Relaxed point defects in Sr2AsClO4 (Pbcm)

Each is one defect in a periodic cell, named by the atoms that it adds and removes. Nearby atoms may have rearranged, and its site needn't be the most stable one. Unless it was free, the lattice is the bulk crystal's, which may come from another functional.

Sr in place of one Cl atom (As8Cl7O32Sr17, charge +2, atomic moments summing to 0.2 μB), relaxed in r2SCAN:
64
Lattice="6.5701 -7.4843 0 -6.5701 -7.4843 0 0 0 -11.4947" pbc="T T T"
As -0.79 -1.786 -11.47
As 0.884 -13.148 -11.374
O -4.608 -6.986 -11.396
O -1.857 -8.026 -11.215
O 4.666 -8.017 -11.171
O 1.846 -4.245 -11.193
O 1.847 -11.787 -11.082
O 0.215 -9.413 -10.158
O -0.17 -5.719 -10.153
O 0.215 -1.801 -10.071
O -0.117 -13.35 -9.997
Sr 0.688 -11.278 -8.627
Cl 3.306 -9.997 -8.629
Cl -3.215 -9.705 -8.628
Sr 5.078 -7.784 -8.628
Sr -0.767 -7.622 -8.628
Sr -4.924 -7.43 -8.627
Cl 3.099 -5.842 -8.629
Sr 0.809 -3.903 -8.629
O -0.115 -13.352 -7.258
O 0.215 -1.802 -7.185
O 0.216 -9.413 -7.096
O -0.169 -5.72 -7.105
O 1.847 -11.789 -6.173
O 4.666 -8.018 -6.087
O 1.849 -4.246 -6.069
O -1.856 -8.028 -6.038
As 0.884 -13.149 -5.878
O -4.608 -6.988 -5.852
As -0.79 -1.788 -5.786
Sr 2.481 -9.374 -5.698
As -0.794 -9.311 -5.727
Sr -2.396 -5.582 -5.745
As 0.856 -5.586 -5.746
Sr 4.114 -5.597 -5.705
Sr -4.02 -9.447 -5.573
O -1.741 -3.161 -5.501
O -1.752 -10.689 -5.435
O 1.891 -6.898 -5.445
O -0.075 -13.077 -4.477
O 0.23 -9.189 -4.371
O -0.151 -5.446 -4.378
O 0.221 -1.636 -4.423
Sr -0.722 -11.04 -2.88
Cl 3.431 -8.888 -2.881
Cl -3.113 -8.803 -2.88
Sr -5.655 -7.27 -2.881
Sr 0.941 -7.232 -2.881
Cl -3.423 -5.14 -2.881
Cl 3.291 -5.073 -2.881
Sr -0.868 -3.493 -2.881
O 0.228 -9.188 -1.389
O -0.155 -5.446 -1.386
O -0.073 -13.076 -1.283
O 0.221 -1.634 -1.339
O -1.754 -10.688 -0.327
O 1.889 -6.897 -0.319
O -1.74 -3.159 -0.261
Sr -4.021 -9.444 -0.187
Sr 2.48 -9.373 -0.062
Sr 4.113 -5.596 -0.056
As -0.796 -9.31 -0.033
Sr -2.397 -5.58 -0.014
As 0.854 -5.585 -0.02

As in place of one O atom (As9Cl8O31Sr16, charge +1), loosely relaxed in r2SCAN:
64
Lattice="6.5701 -7.4843 0 -6.5701 -7.4843 0 0 0 -11.4947" pbc="T T T"
As -0.765 -9.431 -11.455
Sr 4.074 -5.59 -11.459
Sr -2.385 -5.639 -11.446
As -0.764 -1.871 -11.421
O -1.725 -8.057 -11.215
O 1.846 -4.242 -11.183
Sr 2.618 -9.04 -11.132
O 4.845 -7.999 -11.029
O -0.037 -12.937 -10.298
O 0.239 -9.578 -10.086
O -0.153 -5.755 -10.118
O 0.303 -1.982 -10.096
Cl -3.143 -9.836 -8.655
Cl 3.204 -6.19 -8.651
Cl -3.425 -6.079 -8.695
Sr -0.887 -7.709 -8.594
Sr 5.81 -7.669 -8.622
Sr 0.93 -3.969 -8.612
Sr 0.839 -11.433 -8.488
Cl 3.406 -9.944 -8.508
O -0.172 -13.262 -7.11
O 0.183 -9.474 -7.066
O -0.2 -5.775 -7.121
O 0.167 -2.049 -7.126
O 4.717 -8.066 -6.07
O -1.894 -8.043 -6.08
O 1.84 -4.33 -6.098
O 1.824 -11.79 -6.008
Sr -4.12 -9.388 -5.76
Sr 4.068 -5.664 -5.762
Sr -2.475 -5.616 -5.814
As 0.812 -5.638 -5.752
As -0.855 -1.917 -5.768
As 0.814 -13.125 -5.721
Sr 2.448 -9.368 -5.674
As -0.866 -9.348 -5.726
O -1.873 -10.694 -5.462
O 1.821 -6.963 -5.427
O -4.72 -6.948 -5.417
O -1.877 -3.224 -5.41
O -0.244 -13.012 -4.396
O -0.207 -5.491 -4.393
O 0.184 -1.796 -4.416
O 0.103 -9.211 -4.333
Sr -1.108 -11.091 -2.957
Cl -3.207 -8.866 -2.875
Sr -5.793 -7.39 -2.937
Sr 0.894 -7.284 -2.864
Cl 2.995 -5.086 -2.904
Sr -0.815 -3.53 -2.87
Cl 3.489 -8.786 -2.84
Cl -3.219 -5.32 -2.795
As 1.737 -11.16 -1.659
O -0.569 -13.375 -1.461
O 0.344 -9.37 -1.281
O -0.202 -5.461 -1.349
O 0.205 -1.765 -1.324
As 0.702 -12.998 -0.357
O -4.715 -6.787 -0.432
O -1.813 -10.7 -0.347
O 1.851 -6.879 -0.336
O -1.828 -3.168 -0.163
Sr -4.074 -9.287 -0.009
As 0.834 -5.562 -0.001

As in place of one O atom (As9Cl8O31Sr16, charge +3), loosely relaxed in r2SCAN:
64
Lattice="6.5701 -7.4843 0 -6.5701 -7.4843 0 0 0 -11.4947" pbc="T T T"
As -0.741 -9.225 -11.485
O 4.684 -8.123 -11.291
O 1.792 -11.774 -11.201
As 0.617 -5.501 -11.228
O 1.908 -4.392 -11.212
O 1.86 -7.215 -11.103
O -1.717 -7.913 -11.046
O -0.206 -13.26 -10.129
O 0.382 -9.301 -10.116
O 0.163 -2.053 -10.134
As 1.524 -7.753 -9.466
Cl 3.058 -9.368 -8.964
Cl -3.037 -5.426 -8.735
Sr 0.796 -11.473 -8.602
Cl -3.345 -9.76 -8.598
Sr 5.799 -7.677 -8.611
Cl 3.28 -5.982 -8.639
Sr 0.846 -3.843 -8.496
Sr -1.371 -7.734 -8.407
O -0.176 -5.814 -7.213
O -0.19 -13.263 -7.103
O 0.07 -9.488 -7.145
O 0.182 -1.979 -7.092
O 4.646 -8.056 -6.181
O 1.822 -11.763 -6.127
O 1.826 -4.32 -6.12
O -1.914 -8.048 -5.985
As 0.819 -5.655 -5.831
As -0.875 -1.838 -5.759
As 0.825 -13.086 -5.742
As -0.876 -9.38 -5.723
Sr 2.434 -9.399 -5.675
Sr -2.498 -5.579 -5.663
Sr -4.139 -9.38 -5.612
Sr 4.096 -5.655 -5.637
O 1.835 -6.968 -5.493
O -1.861 -3.186 -5.471
O -1.894 -10.691 -5.382
O -4.702 -6.902 -5.413
O -0.201 -5.494 -4.467
O -0.185 -12.935 -4.378
O 0.181 -9.248 -4.392
O 0.126 -1.674 -4.388
Cl 3.541 -8.602 -3.015
Sr 0.865 -7.25 -3.02
Sr -0.912 -11.006 -2.874
Sr -5.716 -7.257 -2.873
Cl -3.5 -4.8 -2.869
Sr -0.718 -3.563 -2.915
Cl -3.082 -8.712 -2.763
Cl 3.093 -5.044 -2.81
O -0.223 -12.964 -1.362
O 0.234 -9.112 -1.369
O 0.263 -1.77 -1.369
O -0.008 -5.657 -1.316
Sr 2.61 -9.67 -0.573
O -1.718 -3.31 -0.387
O -4.743 -6.946 -0.301
Sr -2.566 -5.683 -0.236
O -1.708 -10.593 -0.143
Sr 4.131 -5.641 -0.057
As 0.794 -13.113 -0.006
Sr -4.091 -9.411 -0.022
As -0.793 -1.91 -0.042

As in place of one O atom (As9Cl8O31Sr16, charge +5), loosely relaxed in r2SCAN:
64
Lattice="6.5701 -7.4843 0 -6.5701 -7.4843 0 0 0 -11.4947" pbc="T T T"
As 0.855 -5.705 -11.482
As -0.921 -1.981 -11.491
O -1.601 -8.171 -11.448
O 1.913 -4.424 -11.175
As 1.04 -13.168 -11.108
O 4.584 -8.219 -11.024
O -0.351 -13.366 -10.215
O 0.188 -9.808 -10.212
O -0.27 -5.791 -10.198
O 0.194 -2.114 -10.205
Sr 2.454 -8.742 -9.922
Cl -4.154 -4.767 -9.694
Cl -3.193 -9.708 -8.806
Sr -1.01 -7.616 -8.672
Cl 3.344 -6.159 -8.634
Sr 0.791 -3.966 -8.618
Sr 5.845 -7.877 -8.52
Sr -0.639 -11.411 -8.361
Cl 4.073 -10.327 -8.244
O 0.226 -9.31 -7.274
O -0.21 -5.801 -7.159
O -0.193 -13.391 -7.03
O 0.249 -2.087 -6.995
O -1.925 -8.01 -6.207
O 1.894 -4.391 -6.119
O 1.811 -11.792 -6.033
O 4.726 -8.127 -5.991
As -0.819 -9.26 -5.904
O -1.718 -10.721 -5.822
Sr 2.479 -9.453 -5.786
Sr -4.101 -9.409 -5.765
As 0.834 -5.678 -5.805
As 0.843 -13.129 -5.699
Sr 4.073 -5.799 -5.672
Sr -2.443 -5.547 -5.743
As -0.8 -1.932 -5.654
O 1.818 -7.026 -5.468
O -4.652 -6.917 -5.347
O -1.809 -3.216 -5.187
O 0.091 -9.199 -4.474
O -0.183 -5.52 -4.436
O -0.183 -12.994 -4.32
O 0.263 -1.737 -4.329
Sr -1.09 -10.988 -3.167
Sr 0.854 -7.291 -2.993
Cl -3.089 -8.725 -2.907
Sr -5.673 -7.342 -2.935
Cl 3.233 -5.32 -2.863
Sr -0.655 -3.554 -2.885
Cl -3.748 -4.69 -2.778
Cl 3.163 -9.036 -2.704
O 0.435 -9.561 -1.503
O -0.043 -5.561 -1.433
O 0.066 -1.629 -1.353
As 2.039 -10.511 -1.221
O 0.733 -12.016 -0.851
O -1.826 -10.833 -0.531
Sr -2.233 -5.838 -0.367
O -1.818 -3.361 -0.429
O -4.66 -6.945 -0.279
As -0.756 -9.608 -0.109
Sr -4.161 -9.525 -0.146
O 1.799 -7.108 -0.148
Sr 4.03 -5.799 -0.088

As in place of one O atom (As9Cl8O31Sr16, charge -1), loosely relaxed in r2SCAN:
64
Lattice="6.5701 -7.4843 0 -6.5701 -7.4843 0 0 0 -11.4947" pbc="T T T"
As -0.875 -9.276 -11.474
As 0.841 -5.539 -11.467
Sr -4.118 -9.347 -11.437
Sr 4.099 -5.583 -11.426
As -0.798 -1.871 -11.405
Sr 2.561 -9.036 -11.186
O 1.867 -4.249 -11.072
O -1.97 -8.068 -10.96
O 4.8 -8.016 -10.991
O -0.129 -13.135 -10.156
O 0.222 -9.397 -10.155
O -0.171 -5.767 -10.118
O 0.251 -2.003 -10.06
Cl -3.395 -5.981 -8.67
Sr 0.828 -11.407 -8.633
Sr -0.94 -7.689 -8.606
Sr 5.806 -7.635 -8.619
Cl 3.211 -6.162 -8.605
Sr 0.913 -3.953 -8.612
Cl 3.362 -9.858 -8.497
Cl -3.183 -9.847 -8.549
O -0.171 -13.178 -7.096
O 0.162 -9.493 -7.105
O -0.158 -5.745 -7.126
O 0.167 -2.035 -7.079
O 1.933 -4.293 -6.169
O -1.871 -8.036 -6.065
O 4.722 -8.017 -6.055
O 1.878 -11.761 -6.015
Sr -2.428 -5.588 -5.828
As 0.888 -5.574 -5.785
As 0.855 -13.084 -5.731
Sr -4.113 -9.372 -5.71
As -0.846 -9.351 -5.731
Sr 2.443 -9.333 -5.69
Sr 4.137 -5.614 -5.713
As -0.856 -1.867 -5.726
O -4.71 -6.942 -5.495
O 1.867 -6.918 -5.46
O -1.848 -10.68 -5.416
O -1.898 -3.169 -5.397
O -0.149 -12.971 -4.365
O 0.171 -9.188 -4.379
O -0.086 -5.33 -4.425
O 0.151 -1.736 -4.361
Cl -2.671 -6.038 -3.019
Sr 0.841 -7.174 -2.883
Cl 3.217 -5.239 -2.896
Sr -0.869 -11.038 -2.778
Cl -3.447 -9.296 -2.837
Cl 3.337 -8.884 -2.824
Sr -5.649 -7.32 -2.845
Sr -0.989 -3.503 -2.831
O -0.566 -13.504 -1.353
O -0.17 -8.824 -1.435
O -0.145 -5.343 -1.334
O 0.154 -1.78 -1.316
As 1.788 -11.44 -1.156
O -1.807 -10.673 -0.26
O 1.869 -6.834 -0.341
As 0.7 -13.145 -0.207
O -4.811 -7.034 -0.244
Sr -2.473 -5.688 -0.065
O -1.848 -3.172 -0.149

As in place of one O atom (As9Cl8O31Sr16, charge -3), relaxed in r2SCAN:
64
Lattice="6.5701 -7.4843 0 -6.5701 -7.4843 0 0 0 -11.4947" pbc="T T T"
As 0.912 -12.875 -11.467
Sr -4.174 -9.267 -11.458
As -0.863 -9.325 -11.473
Sr 4.175 -5.612 -11.487
As 0.9 -5.549 -11.455
As -0.914 -1.845 -11.371
O -1.863 -8.017 -11.06
O 1.911 -4.241 -11.064
O 4.589 -8.056 -11.027
O -0.19 -13.22 -10.081
O 0.179 -9.564 -10.144
O -0.118 -5.755 -10.107
O 0.141 -1.982 -10.035
Cl -3.285 -5.838 -8.751
Cl -3.297 -9.682 -8.584
Cl 3.145 -9.687 -8.648
Sr -0.948 -7.626 -8.607
Sr 5.607 -7.626 -8.633
Cl 3.234 -5.9 -8.58
Sr 0.857 -3.929 -8.593
Sr 0.808 -11.457 -8.549
O -0.213 -13.294 -7.086
O 0.091 -9.472 -7.114
O -0.194 -5.731 -7.08
O 0.149 -1.948 -7.13
O 1.784 -11.797 -6.186
O 4.569 -8.039 -6.183
O -1.932 -7.994 -6.087
O 1.867 -4.258 -6.118
As -0.914 -1.799 -5.8
As 0.811 -13.113 -5.726
Sr -4.179 -9.332 -5.687
As -0.903 -9.303 -5.741
As 0.834 -5.555 -5.737
Sr 4.081 -5.628 -5.682
O -1.852 -3.173 -5.484
O -1.9 -10.637 -5.415
Sr 2.431 -9.5 -5.448
O -4.71 -6.927 -5.426
O 1.816 -6.896 -5.391
Sr -2.528 -5.6 -5.331
O -0.29 -13.038 -4.429
O 0.136 -9.142 -4.403
O -0.109 -5.291 -4.352
O 0.052 -1.553 -4.435
Cl 3.689 -8.39 -2.86
Sr 0.857 -7.166 -2.856
Cl 3.355 -5.223 -2.858
As 2.542 -11.75 -2.762
Sr -0.597 -11.08 -2.828
Cl -4.123 -9.724 -2.834
Cl -2.065 -7.317 -2.846
Sr -0.929 -3.346 -2.843
Sr -5.629 -7.133 -2.75
O 0.163 -9.122 -1.32
O -0.064 -5.298 -1.335
O -0.297 -13.041 -1.249
O 0.064 -1.63 -1.237
Sr -2.47 -5.686 -0.37
O -1.897 -10.613 -0.341
Sr 2.456 -9.44 -0.257
O -4.74 -6.877 -0.257
O 1.879 -6.892 -0.31
O -1.879 -3.206 -0.173

As in place of one O atom (As9Cl8O31Sr16, charge +2, atomic moments summing to 0.6 μB), loosely relaxed in r2SCAN:
64
Lattice="6.5701 -7.4843 0 -6.5701 -7.4843 0 0 0 -11.4947" pbc="T T T"
As 0.574 -5.419 -11.278
O 1.8 -11.793 -11.204
O 4.637 -8.09 -11.24
O 1.711 -6.997 -11.232
O 1.873 -4.297 -11.249
O -1.722 -7.917 -11.077
O 0.39 -9.312 -10.16
O -0.213 -13.259 -10.132
O 0.165 -1.99 -10.137
As 1.654 -7.698 -9.564
Cl -3.312 -5.889 -8.712
Cl 3.294 -5.89 -8.666
Sr 0.895 -11.461 -8.611
Cl 3.442 -9.859 -8.611
Cl -3.287 -9.795 -8.595
Sr 5.718 -7.691 -8.6
Sr 0.832 -3.807 -8.528
Sr -1.235 -7.771 -8.446
O -0.208 -5.759 -7.218
O -0.197 -13.24 -7.107
O 0.09 -9.521 -7.133
O 0.183 -1.957 -7.079
O 1.834 -11.769 -6.106
O 4.687 -8.017 -6.08
O 1.823 -4.297 -6.135
O -1.882 -8.041 -6.004
As 0.805 -5.626 -5.844
As 0.822 -13.085 -5.747
Sr -4.127 -9.355 -5.65
As -0.861 -9.378 -5.721
Sr 2.457 -9.382 -5.74
Sr -2.498 -5.571 -5.729
Sr 4.098 -5.625 -5.661
As -0.854 -1.833 -5.728
O 1.826 -6.943 -5.527
O -1.89 -10.678 -5.365
O -4.714 -6.908 -5.419
O -1.843 -3.174 -5.424
O -0.202 -5.481 -4.474
O -0.185 -12.93 -4.381
O 0.195 -9.233 -4.393
O 0.168 -1.692 -4.37
Cl 3.46 -8.713 -2.969
Sr 0.865 -7.229 -2.997
Sr -0.892 -10.998 -2.876
Sr -5.704 -7.249 -2.881
Cl -3.463 -4.929 -2.889
Sr -0.772 -3.551 -2.901
Cl -3.124 -8.782 -2.79
Cl 3.142 -5.106 -2.843
O -0.231 -12.956 -1.366
O 0.231 -9.122 -1.391
O -0.058 -5.56 -1.381
O 0.2 -1.715 -1.365
Sr 2.583 -9.622 -0.397
O -1.75 -3.273 -0.35
O -4.75 -6.939 -0.341
O -1.729 -10.587 -0.181
Sr -2.565 -5.662 -0.188
Sr 4.1 -5.58 -0.06
As 0.783 -13.12 -0.008
Sr -4.104 -9.367 -0.003
As -0.743 -9.231 -0.007
As -0.829 -1.869 -0.021

As in place of one O atom (As9Cl8O31Sr16, charge +4, atomic moments summing to 0.8 μB), loosely relaxed in r2SCAN:
64
Lattice="6.5701 -7.4843 0 -6.5701 -7.4843 0 0 0 -11.4947" pbc="T T T"
As 0.821 -13.111 -11.493
As -0.71 -9.208 -11.476
As 0.767 -5.594 -11.361
O 4.682 -8.152 -11.284
O 1.942 -4.403 -11.269
O 1.816 -11.777 -11.181
O 1.784 -7.168 -11.107
O -1.623 -7.856 -11.011
O -0.184 -13.274 -10.128
O 0.443 -9.315 -10.125
O 0.183 -2.07 -10.139
As 1.471 -7.795 -9.414
Cl 3.037 -9.323 -8.98
Cl -2.901 -5.306 -8.761
Cl 3.226 -6.001 -8.661
Sr 0.804 -11.501 -8.585
Cl -3.367 -9.781 -8.604
Sr 5.8 -7.671 -8.606
Sr -1.448 -7.742 -8.368
Sr 0.785 -3.836 -8.441
O 0.043 -9.502 -7.163
O -0.183 -5.841 -7.204
O -0.208 -13.267 -7.095
O 0.179 -1.954 -7.087
O 4.619 -8.059 -6.203
O 1.815 -11.772 -6.138
O 1.799 -4.323 -6.104
O -1.925 -8.067 -5.966
As 0.803 -5.666 -5.819
As -0.887 -1.819 -5.761
As 0.81 -13.087 -5.737
As -0.894 -9.41 -5.732
Sr 2.431 -9.423 -5.669
Sr -4.153 -9.381 -5.593
Sr 4.078 -5.663 -5.643
Sr -2.514 -5.583 -5.642
O 1.821 -6.98 -5.482
O -1.853 -3.183 -5.471
O -1.92 -10.71 -5.378
O -4.711 -6.898 -5.405
O -0.218 -5.505 -4.454
O -0.202 -12.932 -4.374
O 0.177 -9.294 -4.411
O 0.11 -1.644 -4.39
Sr 0.84 -7.316 -3.088
Cl 3.564 -8.547 -3.035
Sr -0.743 -3.515 -2.964
Sr -0.929 -11.007 -2.875
Sr -5.706 -7.243 -2.883
Cl -3.53 -4.728 -2.859
Cl -3.043 -8.657 -2.742
Cl 2.998 -4.995 -2.716
O 0.252 -9.117 -1.369
O 0.276 -1.766 -1.373
O -0.203 -12.952 -1.349
O -0.045 -5.738 -1.325
Sr 2.628 -9.712 -0.626
O -1.683 -3.335 -0.399
O -4.718 -6.941 -0.299
Sr -2.57 -5.677 -0.259
O -1.7 -10.558 -0.105
Sr -4.079 -9.35 -0.013
Sr 4.218 -5.667 -0.033
As -0.776 -1.925 -0.045

As in place of one O atom (As9Cl8O31Sr16, charge -2, atomic moments summing to 0.5 μB), loosely relaxed in r2SCAN:
64
Lattice="6.5701 -7.4843 0 -6.5701 -7.4843 0 0 0 -11.4947" pbc="T T T"
As 0.922 -12.87 -11.462
Sr -4.17 -9.254 -11.452
As -0.861 -9.338 -11.474
Sr 4.188 -5.602 -11.477
As 0.912 -5.546 -11.448
As -0.916 -1.833 -11.382
O -1.849 -8.02 -11.066
O 1.917 -4.235 -11.068
O 4.589 -8.043 -11.034
O -0.17 -13.239 -10.09
O 0.182 -9.574 -10.144
O -0.129 -5.743 -10.114
O 0.145 -1.971 -10.053
Cl -3.279 -5.854 -8.721
Cl -3.279 -9.673 -8.582
Cl 3.149 -9.69 -8.638
Sr -0.937 -7.633 -8.605
Sr 5.626 -7.629 -8.63
Cl 3.237 -5.916 -8.586
Sr 0.869 -3.91 -8.595
Sr 0.791 -11.471 -8.548
O -0.202 -13.305 -7.079
O 0.095 -9.477 -7.106
O -0.207 -5.714 -7.087
O 0.145 -1.94 -7.107
O 1.785 -11.786 -6.174
O 4.572 -8.017 -6.169
O -1.921 -7.993 -6.079
O 1.871 -4.249 -6.121
As 0.839 -5.548 -5.755
As -0.922 -1.785 -5.783
As 0.819 -13.106 -5.723
Sr -4.178 -9.317 -5.691
As -0.904 -9.309 -5.734
Sr 4.088 -5.608 -5.7
Sr 2.402 -9.42 -5.624
Sr -2.495 -5.57 -5.463
O -1.878 -3.147 -5.476
O -1.903 -10.637 -5.399
O -4.689 -6.899 -5.381
O 1.812 -6.897 -5.426
O -0.258 -13.016 -4.411
O 0.136 -9.15 -4.396
O -0.109 -5.297 -4.37
O 0.038 -1.541 -4.409
Cl 3.458 -8.638 -2.868
Sr 0.806 -7.186 -2.864
Cl 3.399 -5.38 -2.856
Sr -0.681 -11.088 -2.832
Cl -4.087 -9.816 -2.831
Sr -5.635 -7.181 -2.75
Cl -2.197 -7.178 -2.848
Sr -0.861 -3.388 -2.846
As 2.648 -11.71 -2.74
O -0.263 -13.022 -1.268
O 0.159 -9.135 -1.327
O -0.06 -5.305 -1.329
O 0.05 -1.614 -1.258
O -1.9 -10.619 -0.346
O 1.88 -6.897 -0.291
O -4.699 -6.842 -0.301
Sr -2.421 -5.664 -0.249
O -1.891 -3.187 -0.172
Sr 2.434 -9.38 -0.123

As in place of one Cl atom (As9Cl7O32Sr16, charge +2), loosely relaxed in r2SCAN:
64
Lattice="6.5701 -7.4843 0 -6.5701 -7.4843 0 0 0 -11.4947" pbc="T T T"
Sr 2.503 -9.368 -11.49
O -1.86 -8.055 -11.288
As 0.886 -13.105 -11.247
O 1.919 -4.306 -11.172
O 4.742 -8.023 -11.147
O -4.586 -7.025 -10.953
O 1.99 -11.869 -10.926
O 0.162 -9.485 -10.161
O -0.158 -5.729 -10.159
O 0.218 -2.031 -10.161
O -0.291 -13.111 -10.043
As -4.135 -7.057 -9.053
Cl -3.45 -9.247 -8.813
Sr -0.735 -7.626 -8.656
Cl 3.35 -9.877 -8.621
Sr 5.638 -7.703 -8.589
Cl 3.256 -5.856 -8.629
Sr 0.838 -3.935 -8.627
Sr 0.75 -11.294 -8.546
O -0.244 -13.185 -7.112
O 0.147 -9.415 -7.114
O -0.228 -5.722 -7.102
O 0.149 -2.036 -7.117
O 1.9 -11.803 -6.191
O -1.947 -8.006 -6.162
O 4.696 -8.038 -6.07
O 1.839 -4.273 -6.097
As 0.833 -13.071 -5.805
As -0.899 -9.286 -5.77
Sr 2.445 -9.332 -5.755
As 0.82 -5.586 -5.755
As -0.876 -1.892 -5.765
Sr -4.166 -9.389 -5.69
Sr 4.091 -5.608 -5.738
Sr -2.454 -5.62 -5.609
O -1.885 -10.641 -5.503
O -4.736 -6.933 -5.52
O 1.838 -6.908 -5.452
O -1.896 -3.202 -5.426
O -0.122 -12.887 -4.402
O 0.105 -9.139 -4.405
O -0.173 -5.442 -4.375
O 0.148 -1.745 -4.405
Sr -5.74 -7.287 -3.032
Sr -0.818 -10.99 -2.916
Cl 3.348 -8.943 -2.883
Cl -3.193 -8.829 -2.947
Sr 0.936 -7.25 -2.89
Cl 3.304 -5.162 -2.853
Sr -0.912 -3.495 -2.875
Cl -3.39 -5.232 -2.775
O 0.249 -9.238 -1.39
O -0.104 -5.439 -1.379
O 0.212 -1.628 -1.373
O 0.157 -13.158 -1.258
O -1.782 -10.718 -0.392
O -1.807 -3.166 -0.369
Sr -4.081 -9.519 -0.283
O 1.886 -6.952 -0.293
As -0.809 -9.357 -0.063
Sr 4.132 -5.65 -0.015
Sr -2.322 -5.59 -0.047
As 0.894 -5.612 -0.011
As -0.804 -1.842 -0.008

As in place of one Cl atom (As9Cl7O32Sr16, charge +4), loosely relaxed in r2SCAN:
64
Lattice="6.5701 -7.4843 0 -6.5701 -7.4843 0 0 0 -11.4947" pbc="T T T"
O -1.649 -3.219 -11.493
As 0.89 -13.209 -11.413
As -0.82 -1.771 -11.407
O -1.859 -8.092 -11.084
O 4.651 -8.026 -11.094
O 1.75 -4.227 -11.142
O 1.931 -11.934 -10.975
O -0.167 -13.459 -10.092
O 0.208 -9.565 -10.146
O -0.179 -5.845 -10.141
O 0.28 -1.75 -9.906
Sr 0.715 -11.489 -8.626
Cl 3.203 -9.82 -8.618
Cl -3.581 -9.354 -8.615
As -5.517 -8.172 -8.598
Sr -0.669 -7.767 -8.621
Sr 4.748 -7.426 -8.625
Cl 3.522 -5.01 -8.624
Sr 0.736 -4.101 -8.623
O 0.289 -1.765 -7.31
O -0.17 -13.461 -7.165
O 0.21 -9.569 -7.1
O -0.182 -5.842 -7.101
O 1.929 -11.938 -6.274
O -1.855 -8.098 -6.153
O 4.657 -8.026 -6.148
O 1.756 -4.233 -6.1
As 0.891 -13.218 -5.846
As -0.819 -1.77 -5.814
Sr 2.458 -9.481 -5.697
As -0.795 -9.362 -5.741
As 0.85 -5.628 -5.75
O -1.649 -3.217 -5.714
O -4.639 -7.049 -5.556
Sr -2.403 -5.716 -5.578
Sr 4.133 -5.575 -5.561
O 1.938 -6.906 -5.487
O -1.787 -10.69 -5.366
Sr -3.991 -9.475 -5.431
O -0.066 -12.989 -4.45
O 0.205 -1.649 -4.483
O 0.237 -9.174 -4.399
O -0.147 -5.509 -4.371
Sr -0.716 -10.998 -2.875
Cl 3.58 -8.814 -2.871
Cl -2.972 -8.568 -2.871
Sr 0.985 -7.266 -2.874
Sr -5.611 -7.188 -2.868
Cl -3.422 -4.894 -2.879
Cl 3.091 -4.82 -2.878
Sr -0.748 -3.535 -2.874
O -0.149 -5.505 -1.378
O -0.073 -12.97 -1.308
O 0.231 -9.168 -1.35
O 0.2 -1.656 -1.247
O -1.794 -10.683 -0.381
Sr -3.996 -9.466 -0.306
O 1.938 -6.9 -0.265
O -4.642 -7.033 -0.243
Sr -2.404 -5.71 -0.173
Sr 4.132 -5.57 -0.191
Sr 2.456 -9.475 -0.049
As -0.8 -9.355 -0.008
As 0.849 -5.624 0.001

As in place of one Cl atom (As9Cl7O32Sr16, charge -2), loosely relaxed in r2SCAN:
64
Lattice="6.5701 -7.4843 0 -6.5701 -7.4843 0 0 0 -11.4947" pbc="T T T"
Sr 2.48 -9.313 -11.456
Sr 4.091 -5.566 -11.461
As -0.829 -1.882 -11.491
O 1.822 -11.711 -11.304
Sr -4.072 -9.179 -11.271
Sr -2.538 -5.604 -11.346
O -1.786 -8.005 -11.239
O 4.762 -8.012 -11.202
O 1.857 -4.265 -11.166
O -0.275 -13.098 -10.225
O 0.203 -9.493 -10.16
O -0.171 -5.737 -10.128
O 0.181 -2.05 -10.126
Sr 0.947 -11.49 -8.626
Cl -2.881 -10.326 -8.627
Cl 3.408 -9.864 -8.627
Sr -0.992 -7.708 -8.626
Sr 6.063 -7.569 -8.626
As -3.868 -6.641 -8.624
Cl 3.182 -6.288 -8.627
Sr 0.935 -3.997 -8.626
O 0.207 -9.491 -7.091
O -0.171 -5.734 -7.123
O 0.182 -2.051 -7.128
O -0.277 -13.096 -7.027
O 4.762 -8.012 -6.057
O 1.858 -4.264 -6.09
Sr -4.071 -9.177 -5.98
O -1.785 -8.004 -6.018
O 1.82 -11.708 -5.948
Sr -2.539 -5.603 -5.906
Sr 2.481 -9.311 -5.797
As 0.833 -5.58 -5.756
Sr 4.091 -5.565 -5.791
As -0.828 -1.881 -5.763
As 0.794 -13.034 -5.694
As -0.799 -9.349 -5.724
O -1.873 -3.185 -5.46
O -1.859 -10.634 -5.401
O 1.848 -6.906 -5.429
O -4.806 -6.882 -5.274
O 0.217 -9.215 -4.36
O -0.168 -5.438 -4.388
O 0.185 -1.761 -4.402
O -0.248 -12.906 -4.342
Sr -0.959 -10.982 -2.878
Cl -3.296 -8.978 -2.877
Cl 3.346 -8.929 -2.879
Sr -5.713 -7.271 -2.878
Sr 0.882 -7.25 -2.879
Cl -3.276 -5.238 -2.877
Cl 3.207 -5.233 -2.878
Sr -0.91 -3.538 -2.879
O -0.245 -12.907 -1.414
O 0.216 -9.217 -1.397
O -0.169 -5.44 -1.37
O 0.185 -1.763 -1.357
O -4.804 -6.886 -0.482
O -1.862 -10.636 -0.356
O 1.848 -6.907 -0.329
O -1.874 -3.186 -0.299
As 0.796 -13.037 -0.063
As -0.802 -9.352 -0.034
As 0.832 -5.582 -0.003
